Relaxed structures from a DFT study of a free-standing (-111) film of 6 cation layers cut from monoclinic (P21/c) HfO2; bare, doped with 1 Al for Hf and 1 F for O per 44 Å² cell

They can include metastable forms, forms that only their symmetry keeps from distorting, and reference structures, such as a clean host or a free molecule. Many lattices were held, and may come from another functional. Learned potentials proposed many of the starting structures, and made any amorphous part.

A film (1 Al, 1 F, 23 Hf and 47 O atoms), relaxed in r2SCAN+rVV10:
72
Lattice="6.6928 0 0 3.2212 6.5086 0 0 0 32.2" pbc="T T F"
O 8.441 4.363 7.012
O 5.485 3.515 7.451
O 0.259 0.175 7.567
O 3.342 2.351 7.931
Hf 3.503 4.459 7.902
Hf 5.328 1.572 8.173
O 7.182 6.495 8.179
Hf 7.089 4.442 8.442
Hf 2.038 0.864 8.462
O 7.278 2.305 8.956
O 5.095 5.39 9.162
O 2.317 4.557 9.503
O 5.083 1.86 10.134
O 2.321 1.139 10.513
O 6.83 4.227 10.742
Hf 7.034 2.062 11.057
O 0.156 0.021 11.196
Hf 5.319 5.598 11.285
Hf 8.774 4.965 11.485
O 4.019 4.061 11.61
Hf 3.812 2.046 11.76
O 7.278 6.38 12.052
O 1.853 2.94 12.267
O 5.736 2.182 12.627
O 5.112 6.019 13.299
O 9.013 5.222 13.672
O 3.582 1.818 13.888
Hf 7.038 6.136 14.185
O 6.847 4.113 14.348
Hf 2.087 3.225 14.461
Hf 5.551 2.553 14.634
O 7.482 1.665 14.733
Hf 3.821 6.148 14.877
O 4.06 3.963 15.208
O 5.316 0.548 15.398
O 5.749 6.285 15.766
O 1.897 3.584 16.456
O 5.799 2.811 16.826
O 3.588 5.921 17.021
Hf 3.82 3.733 17.352
O 3.631 1.712 17.527
Hf 5.561 0.813 17.594
Hf 2.344 0.133 17.758
O 7.481 5.758 17.821
Hf 7.303 3.749 18.036
O 0.851 1.546 18.352
O 5.325 4.649 18.542
O 2.524 3.939 18.928
O 5.377 1.075 19.606
O 2.596 0.348 19.97
O 7.074 3.508 20.165
Hf 7.291 1.27 20.441
Hf 5.593 4.867 20.741
O 3.666 5.794 20.8
O 4.26 3.304 20.876
Hf 2.359 4.23 20.97
Hf 4.066 1.308 21.211
O 2.058 2.19 21.627
O 7.59 5.635 21.634
O 5.995 1.565 22.035
O 5.45 5.011 22.749
O 2.724 4.144 23.181
O 3.782 1.347 23.331
Al 2.156 2.322 23.452
Hf 7.312 5.245 23.82
O 1.12 0.878 23.918
Hf 5.833 1.726 23.993
O 7.3 3.226 24.073
Hf 4.202 5.39 24.247
O 8.904 6.296 24.668
F 4.666 3.221 24.917
O 5.94 5.53 25.188

A film (1 Al, 1 F, 23 Hf and 47 O atoms), relaxed in r2SCAN+rVV10:
72
Lattice="6.6928 0 0 3.2212 6.5086 0 0 0 32.2" pbc="T T F"
O 8.446 4.331 7.021
O 5.49 3.481 7.458
O 0.264 0.138 7.575
O 3.347 2.31 7.923
Hf 3.509 4.422 7.909
Hf 5.334 1.537 8.179
O 7.192 6.459 8.202
Hf 2.043 0.829 8.468
Hf 7.094 4.405 8.452
O 7.282 2.27 8.96
O 5.1 5.355 9.169
O 2.327 4.505 9.514
O 5.086 1.84 10.138
O 2.326 1.11 10.517
O 6.834 4.195 10.748
Hf 7.039 2.031 11.061
O 3.379 6.497 11.185
Hf 5.323 5.569 11.292
Hf 8.777 4.937 11.491
O 4.027 4.034 11.635
Hf 3.816 2.016 11.764
O 7.279 6.352 12.053
O 1.857 2.911 12.27
O 5.742 2.134 12.632
O 5.112 6.021 13.301
O 9.014 5.207 13.674
O 3.585 1.796 13.894
Hf 7.04 6.116 14.192
O 6.844 4.09 14.318
Hf 2.089 3.208 14.457
Hf 5.553 2.533 14.633
O 7.489 1.651 14.76
Hf 3.822 6.132 14.88
O 4.061 3.948 15.197
O 5.319 0.53 15.404
O 5.755 6.237 15.778
O 1.89 3.616 16.442
O 5.8 2.812 16.819
O 3.587 5.916 17.027
Hf 3.826 3.73 17.335
O 3.627 1.703 17.477
Hf 5.561 0.812 17.598
Hf 2.339 0.139 17.767
O 7.488 5.762 17.876
Hf 7.297 3.744 18.027
O 0.842 1.55 18.35
O 5.323 4.647 18.541
O 2.532 3.874 18.907
O 5.363 1.154 19.603
O 2.593 0.387 19.968
O 7.07 3.528 20.165
Hf 7.273 1.301 20.46
Hf 5.583 4.908 20.732
O 3.644 5.807 20.691
O 4.266 3.343 20.929
Hf 2.357 4.233 20.919
Hf 4.067 1.345 21.219
O 7.598 5.66 21.561
O 2.056 2.201 21.659
O 5.995 1.562 22.075
O 5.447 5.211 22.735
O 2.674 4.3 23.071
O 3.76 1.281 23.326
Al 2.124 2.242 23.497
Hf 7.424 5.31 23.652
O 7.325 3.304 23.96
O 1.106 0.907 24.148
Hf 5.794 1.831 24.065
Hf 4.123 5.261 24.232
O 8.87 6.295 24.672
O 4.652 3.386 24.787
F 6.073 5.613 25.179

A film (1 Al, 1 F, 23 Hf and 47 O atoms), relaxed in r2SCAN+rVV10:
72
Lattice="6.6928 0 0 3.2212 6.5086 0 0 0 32.2" pbc="T T F"
O 8.46 4.317 7.017
O 5.505 3.466 7.453
O 0.278 0.121 7.57
O 3.362 2.293 7.913
Hf 3.523 4.406 7.905
Hf 5.349 1.522 8.173
O 7.208 6.443 8.203
Hf 7.108 4.389 8.448
Hf 2.058 0.813 8.463
O 7.297 2.253 8.953
O 5.115 5.339 9.165
O 2.343 4.483 9.51
O 5.1 1.829 10.131
O 2.34 1.096 10.511
O 6.849 4.18 10.743
Hf 7.054 2.016 11.054
O 3.394 6.481 11.173
Hf 5.338 5.555 11.287
Hf 8.792 4.924 11.485
O 4.044 4.021 11.639
Hf 3.831 2.001 11.757
O 7.293 6.337 12.045
O 1.872 2.897 12.263
O 5.758 2.11 12.626
O 5.125 6.021 13.295
O 9.028 5.2 13.665
O 3.599 1.782 13.887
Hf 7.054 6.105 14.186
O 6.855 4.076 14.293
Hf 2.102 3.198 14.444
Hf 5.567 2.522 14.622
O 0.813 1.642 14.764
Hf 3.836 6.122 14.874
O 4.075 3.938 15.179
O 5.334 0.519 15.399
O 5.773 6.209 15.778
O 1.899 3.637 16.422
O 5.809 2.813 16.803
O 3.599 5.908 17.02
Hf 3.842 3.726 17.314
O 3.641 1.695 17.44
Hf 5.577 0.809 17.595
Hf 2.349 0.141 17.762
O 7.508 5.765 17.914
Hf 7.302 3.737 18.005
O 0.856 1.555 18.317
O 5.332 4.645 18.534
O 2.547 3.824 18.882
O 5.388 1.214 19.594
O 2.594 0.432 19.963
O 7.067 3.521 20.141
Hf 7.32 1.335 20.458
O 3.64 5.813 20.567
Hf 5.563 4.924 20.722
Hf 2.336 4.26 20.86
O 4.277 3.368 21.008
Hf 4.1 1.352 21.2
O 7.508 5.649 21.486
O 2.11 2.275 21.671
O 6.077 1.448 22.086
O 5.338 5.27 22.746
O 2.544 4.53 22.977
O 3.772 1.093 23.254
Hf 7.338 5.457 23.592
Al 6.35 1.611 23.833
Hf 2.437 2.535 23.82
O 7.104 3.314 23.924
Hf 4.015 5.376 24.269
O 1.247 0.973 24.365
O 5.693 0 24.509
O 3.657 3.564 25.03
F 5.98 5.469 25.183

A film (1 Al, 1 F, 23 Hf and 47 O atoms), relaxed in r2SCAN+rVV10:
72
Lattice="6.6928 0 0 3.2212 6.5086 0 0 0 32.1" pbc="T T F"
O 8.5 4.313 6.98
O 5.544 3.464 7.418
O 0.318 0.123 7.533
O 3.401 2.298 7.893
Hf 3.562 4.408 7.87
Hf 5.387 1.521 8.138
O 7.242 6.444 8.147
Hf 2.097 0.812 8.429
Hf 7.147 4.39 8.41
O 7.337 2.254 8.921
O 5.154 5.339 9.13
O 2.376 4.502 9.471
O 5.142 1.811 10.099
O 2.38 1.088 10.479
O 6.888 4.176 10.709
Hf 7.093 2.011 11.021
O 3.435 6.479 11.158
Hf 5.377 5.549 11.257
Hf 8.831 4.917 11.452
O 4.078 4.012 11.584
Hf 3.871 1.995 11.725
O 7.335 6.33 12.019
O 1.911 2.89 12.23
O 5.796 2.126 12.593
O 5.169 5.981 13.27
O 9.07 5.177 13.636
O 3.64 1.768 13.853
Hf 7.095 6.088 14.157
O 6.903 4.064 14.304
Hf 2.147 3.178 14.415
Hf 5.61 2.499 14.597
O 0.851 1.62 14.708
Hf 3.872 6.104 14.849
O 4.123 3.917 15.16
O 5.374 0.5 15.366
O 5.808 6.226 15.749
O 1.958 3.56 16.403
O 5.859 2.773 16.794
O 3.64 5.88 16.987
Hf 3.886 3.697 17.296
O 3.695 1.666 17.444
Hf 5.616 0.77 17.596
Hf 2.407 0.114 17.729
O 7.541 5.714 17.833
Hf 7.354 3.698 17.974
O 0.909 1.495 18.325
O 5.371 4.635 18.507
O 2.597 3.823 18.866
O 5.411 1.062 19.588
O 2.735 0.417 20.041
O 7.08 3.463 20.069
Hf 0.688 1.268 20.431
O 3.746 5.728 20.602
Hf 5.685 4.932 20.656
F 4.323 3.21 20.892
Hf 2.351 4.201 20.856
Al 4.377 0.902 21.097
O 7.621 5.572 21.376
O 2.012 2.313 21.628
O 5.999 1.458 21.942
O 5.43 5.032 22.646
O 3.847 0.935 22.968
O 2.636 4.405 22.98
Hf 2.449 2.369 23.596
Hf 7.295 5.318 23.722
Hf 5.812 1.71 23.901
O 1.115 0.854 23.996
O 7.241 3.265 24.042
Hf 4.18 5.315 24.204
O 4.227 3.029 24.527
O 8.869 6.306 24.675
O 5.926 5.46 25.12

A film (1 Al, 1 F, 23 Hf and 47 O atoms), relaxed in r2SCAN+rVV10:
72
Lattice="6.6928 0 0 3.2212 6.5086 0 0 0 32.1" pbc="T T F"
O 8.487 4.356 6.987
O 5.53 3.509 7.424
O 0.304 0.168 7.541
O 3.387 2.344 7.904
Hf 3.548 4.453 7.878
Hf 5.373 1.566 8.144
O 7.227 6.489 8.15
Hf 2.084 0.856 8.434
Hf 7.134 4.436 8.416
O 7.323 2.299 8.927
O 5.141 5.384 9.137
O 2.361 4.551 9.479
O 5.129 1.852 10.104
O 2.367 1.132 10.485
O 6.875 4.221 10.715
Hf 7.08 2.056 11.026
O 0.202 0.015 11.17
Hf 5.365 5.592 11.262
Hf 8.818 4.963 11.462
O 4.064 4.055 11.587
Hf 3.858 2.038 11.73
O 7.32 6.374 12.031
O 1.897 2.934 12.236
O 5.78 2.176 12.594
O 5.155 6.011 13.277
O 9.058 5.214 13.649
O 3.628 1.814 13.859
Hf 7.074 6.13 14.177
O 6.887 4.106 14.324
Hf 2.131 3.22 14.418
Hf 5.596 2.538 14.599
O 0.831 1.66 14.687
Hf 3.871 6.149 14.856
O 4.103 3.955 15.187
O 5.362 0.541 15.374
O 5.788 6.288 15.756
O 1.932 3.555 16.419
O 5.854 2.78 16.788
O 3.632 5.936 17.005
Hf 3.863 3.716 17.303
O 3.674 1.711 17.519
Hf 5.61 0.792 17.589
Hf 2.353 0.157 17.787
O 7.518 5.746 17.806
Hf 7.332 3.723 17.977
O 0.894 1.555 18.476
O 5.343 4.616 18.508
O 2.549 3.955 18.871
O 5.457 1.149 19.582
O 2.712 0.257 19.872
O 7.044 3.448 20.139
Al 7.076 1.579 20.409
F 3.64 5.896 20.58
Hf 5.627 4.886 20.668
O 4.231 3.343 20.919
Hf 2.29 4.158 20.872
Hf 4.07 1.258 21.047
O 7.547 5.576 21.437
O 2.018 2.14 21.512
O 6.061 1.499 21.953
O 5.315 5.275 22.623
O 2.567 4.407 22.955
O 3.837 1.009 23.128
Hf 2.376 2.419 23.617
Hf 7.25 5.378 23.688
Hf 5.8 1.745 23.904
O 7.161 3.328 23.92
O 1.081 0.96 24.194
Hf 4.135 5.346 24.224
O 4.158 3.12 24.53
O 8.853 6.303 24.641
O 5.89 5.451 25.113

A film (1 Al, 1 F, 23 Hf and 47 O atoms), relaxed in r2SCAN+rVV10:
72
Lattice="6.6928 0 0 3.2212 6.5086 0 0 0 32" pbc="T T F"
O 8.431 4.322 7.013
O 5.475 3.473 7.454
O 0.25 0.13 7.566
O 3.333 2.303 7.917
Hf 3.494 4.414 7.902
Hf 5.319 1.529 8.173
O 7.176 6.451 8.191
Hf 7.08 4.397 8.444
Hf 2.029 0.821 8.46
O 7.268 2.261 8.953
O 5.086 5.348 9.162
O 2.313 4.498 9.507
O 5.071 1.833 10.132
O 2.312 1.102 10.509
O 6.821 4.187 10.74
Hf 7.026 2.022 11.054
O 3.366 6.488 11.176
Hf 5.31 5.561 11.282
Hf 8.764 4.928 11.485
O 4.015 4.027 11.631
Hf 3.8 2.009 11.758
O 7.266 6.344 12.044
O 1.843 2.903 12.263
O 5.729 2.122 12.626
O 5.1 6.023 13.291
O 9.002 5.203 13.667
O 3.57 1.791 13.889
Hf 7.028 6.111 14.183
O 6.829 4.084 14.293
Hf 2.072 3.205 14.462
Hf 5.54 2.533 14.62
O 7.476 1.646 14.763
Hf 3.815 6.126 14.867
O 4.047 3.943 15.189
O 5.308 0.528 15.39
O 5.747 6.212 15.772
O 1.864 3.631 16.438
O 5.788 2.815 16.811
O 3.58 5.922 17.019
Hf 3.801 3.72 17.324
O 3.616 1.69 17.46
Hf 5.559 0.813 17.557
Hf 2.331 0.121 17.766
O 7.489 5.766 17.867
Hf 7.252 3.759 18.053
O 0.869 1.57 18.361
O 5.272 4.633 18.563
O 2.51 3.808 18.897
O 5.399 1.23 19.549
O 2.613 0.259 19.952
O 6.977 3.731 20.189
Hf 7.327 1.292 20.44
Al 5.428 4.934 20.543
O 3.681 5.79 20.546
F 4.332 3.396 20.82
Hf 2.253 4.342 20.845
Hf 4.085 1.197 21.093
O 2.199 2.264 21.542
O 7.776 5.814 21.51
O 6.028 1.677 21.974
O 5.483 5.151 22.413
O 2.63 4.399 22.907
O 3.879 1.064 23.188
Hf 7.333 5.394 23.625
Hf 2.459 2.493 23.668
O 1.134 0.958 23.928
Hf 5.854 1.794 23.94
Hf 4.247 5.389 24.01
O 7.276 3.358 24.099
O 4.246 3.191 24.529
O 8.947 6.332 24.574
O 5.927 5.551 24.987

A film (1 Al, 1 F, 23 Hf and 47 O atoms), relaxed in r2SCAN+rVV10:
72
Lattice="6.6928 0 0 3.2212 6.5086 0 0 0 32.1" pbc="T T F"
O 8.461 4.353 6.993
O 5.505 3.505 7.433
O 0.278 0.167 7.549
O 3.362 2.342 7.911
Hf 3.523 4.45 7.882
Hf 5.348 1.563 8.159
O 7.202 6.486 8.164
Hf 2.057 0.856 8.442
Hf 7.109 4.432 8.423
O 7.298 2.296 8.94
O 5.115 5.381 9.139
O 2.338 4.548 9.484
O 5.102 1.854 10.12
O 2.341 1.128 10.493
O 6.851 4.217 10.72
Hf 7.053 2.052 11.041
O 0.176 0.012 11.183
Hf 5.342 5.589 11.259
Hf 8.795 4.95 11.465
O 4.041 4.053 11.59
Hf 3.824 2.04 11.746
O 7.304 6.372 12.028
O 1.871 2.931 12.245
O 5.753 2.177 12.617
O 5.142 6.008 13.271
O 9.037 5.212 13.661
O 3.598 1.812 13.868
Hf 7.065 6.133 14.157
O 6.872 4.105 14.307
Hf 2.101 3.214 14.477
Hf 5.582 2.56 14.61
O 7.498 1.647 14.713
Hf 3.843 6.135 14.833
O 4.088 3.94 15.202
O 5.328 0.564 15.374
O 5.781 6.246 15.737
O 1.888 3.54 16.451
O 5.917 2.861 16.914
O 3.569 5.922 16.943
Hf 3.864 3.717 17.329
Hf 5.634 0.878 17.518
O 3.701 1.645 17.454
Hf 2.309 0.103 17.706
F 7.504 5.633 17.789
Al 7.556 3.405 17.966
O 0.901 1.531 18.242
O 5.194 4.762 18.512
O 2.487 3.837 18.808
O 5.406 1.015 19.514
O 2.59 0.391 19.872
O 7.037 3.426 19.891
Hf 7.309 1.273 20.394
Hf 5.587 4.823 20.588
O 3.642 5.774 20.607
O 4.255 3.267 20.838
Hf 2.321 4.232 20.807
Hf 4.083 1.252 21.073
O 7.503 5.558 21.371
O 2.085 2.203 21.609
O 6.024 1.534 21.983
O 5.359 5.144 22.62
O 2.541 4.406 22.963
O 3.835 0.985 23.146
Hf 2.385 2.439 23.667
Hf 7.244 5.343 23.686
Hf 5.788 1.724 23.958
O 1.078 0.915 24.088
O 7.182 3.299 24.056
Hf 4.146 5.335 24.193
O 4.165 3.105 24.561
O 8.849 6.298 24.666
O 5.886 5.466 25.107

A film (1 Al, 1 F, 23 Hf and 47 O atoms), relaxed in r2SCAN+rVV10:
72
Lattice="6.6928 0 0 3.2212 6.5086 0 0 0 32.1" pbc="T T F"
O 8.439 4.367 7.018
O 5.476 3.535 7.456
O 0.255 0.194 7.564
Hf 3.494 4.484 7.915
O 3.337 2.383 7.979
O 3.941 0.007 8.126
Hf 5.319 1.591 8.167
Hf 7.081 4.467 8.443
Hf 2.033 0.877 8.459
O 7.274 2.324 8.953
O 5.091 5.412 9.172
O 2.298 4.628 9.509
O 5.084 1.832 10.13
O 2.315 1.142 10.512
O 6.822 4.242 10.737
Hf 7.032 2.075 11.043
O 0.165 0.041 11.258
Hf 5.318 5.604 11.303
Hf 8.761 4.991 11.505
O 4.004 4.069 11.595
Hf 3.802 2.047 11.751
O 7.264 6.385 12.082
O 1.842 2.959 12.252
O 5.722 2.241 12.598
O 5.135 5.955 13.342
O 8.993 5.229 13.703
O 3.568 1.799 13.862
Hf 6.996 6.136 14.274
Hf 2.096 3.217 14.433
O 6.855 4.116 14.439
O 7.469 1.651 14.649
Hf 5.555 2.544 14.588
Hf 3.835 6.154 14.886
O 4.083 3.926 15.156
O 5.296 0.599 15.396
O 5.71 6.327 15.912
O 1.938 3.444 16.425
O 5.761 2.763 16.866
O 3.39 5.724 16.877
Hf 3.875 3.805 17.288
Hf 5.694 0.721 17.524
F 3.61 1.627 17.501
Al 2.529 0.081 17.801
O 7.497 5.773 17.825
Hf 7.328 3.756 17.928
O 0.985 1.287 18.162
O 5.335 4.797 18.412
O 2.571 3.78 18.835
O 5.462 1.202 19.472
O 2.684 0.42 19.801
O 7.089 3.454 20.006
Hf 0.72 1.279 20.293
O 3.688 5.793 20.506
Hf 5.628 4.908 20.598
Hf 2.392 4.255 20.833
O 4.341 3.334 20.892
Hf 4.166 1.293 21.041
O 7.573 5.614 21.35
O 2.172 2.207 21.577
O 6.118 1.477 21.95
O 5.396 5.316 22.586
O 2.623 4.459 22.937
O 3.912 1.04 23.134
Hf 2.459 2.477 23.635
Hf 7.318 5.413 23.652
Hf 5.868 1.772 23.905
O 7.228 3.36 23.902
O 1.158 0.998 24.179
Hf 4.214 5.395 24.19
O 4.24 3.17 24.52
O 8.927 6.337 24.632
O 5.969 5.487 25.082

A film (1 Al, 1 F, 23 Hf and 47 O atoms), relaxed in r2SCAN+rVV10:
72
Lattice="6.6928 0 0 3.2212 6.5086 0 0 0 32.2" pbc="T T F"
O 8.409 4.371 7.017
O 5.449 3.535 7.457
O 0.226 0.201 7.575
Hf 3.47 4.487 7.907
O 3.308 2.386 7.988
O 3.915 0.01 8.143
Hf 5.291 1.594 8.184
Hf 7.051 4.469 8.445
Hf 2.003 0.882 8.477
O 7.245 2.329 8.972
O 5.061 5.414 9.177
O 8.965 4.625 9.498
O 5.055 1.839 10.148
O 2.291 1.143 10.53
O 6.795 4.251 10.745
Hf 6.998 2.079 11.07
O 0.134 0.042 11.263
Hf 5.284 5.615 11.316
Hf 8.743 4.971 11.481
O 3.978 4.074 11.578
Hf 3.776 2.069 11.771
O 7.257 6.389 12.073
O 1.819 2.964 12.26
O 5.695 2.247 12.628
O 5.118 5.962 13.358
O 8.968 5.218 13.672
O 3.534 1.798 13.875
Hf 7.038 6.134 14.158
O 6.834 4.136 14.434
Hf 2.061 3.199 14.496
Hf 5.527 2.56 14.646
O 7.461 1.632 14.696
Hf 3.716 6.127 14.889
O 4.063 3.948 15.169
O 5.259 0.579 15.347
F 5.719 6.346 15.849
O 1.9 3.523 16.448
O 5.825 2.798 16.838
O 3.399 5.794 16.853
Hf 3.853 3.754 17.362
Hf 5.621 0.777 17.578
O 3.661 1.701 17.556
O 7.429 5.801 17.794
Hf 7.301 3.798 17.996
Al 2.613 0.287 18.063
O 0.979 1.326 18.274
O 5.321 4.8 18.485
O 2.524 3.95 18.885
O 5.467 1.092 19.574
O 2.678 0.407 19.929
O 7.076 3.438 20.078
Hf 0.694 1.268 20.388
Hf 5.614 4.874 20.685
O 3.704 5.79 20.688
O 4.313 3.301 20.895
Hf 2.379 4.244 20.909
Hf 4.17 1.278 21.149
O 7.564 5.591 21.444
O 2.164 2.202 21.666
O 6.095 1.529 22.044
O 5.417 5.174 22.697
O 2.607 4.422 23.033
O 3.904 0.998 23.227
Hf 2.449 2.445 23.727
Hf 7.311 5.364 23.761
Hf 5.862 1.735 24.012
O 7.244 3.316 24.101
O 1.148 0.931 24.178
Hf 4.208 5.346 24.28
O 4.229 3.126 24.621
O 8.921 6.306 24.737
O 5.954 5.476 25.183
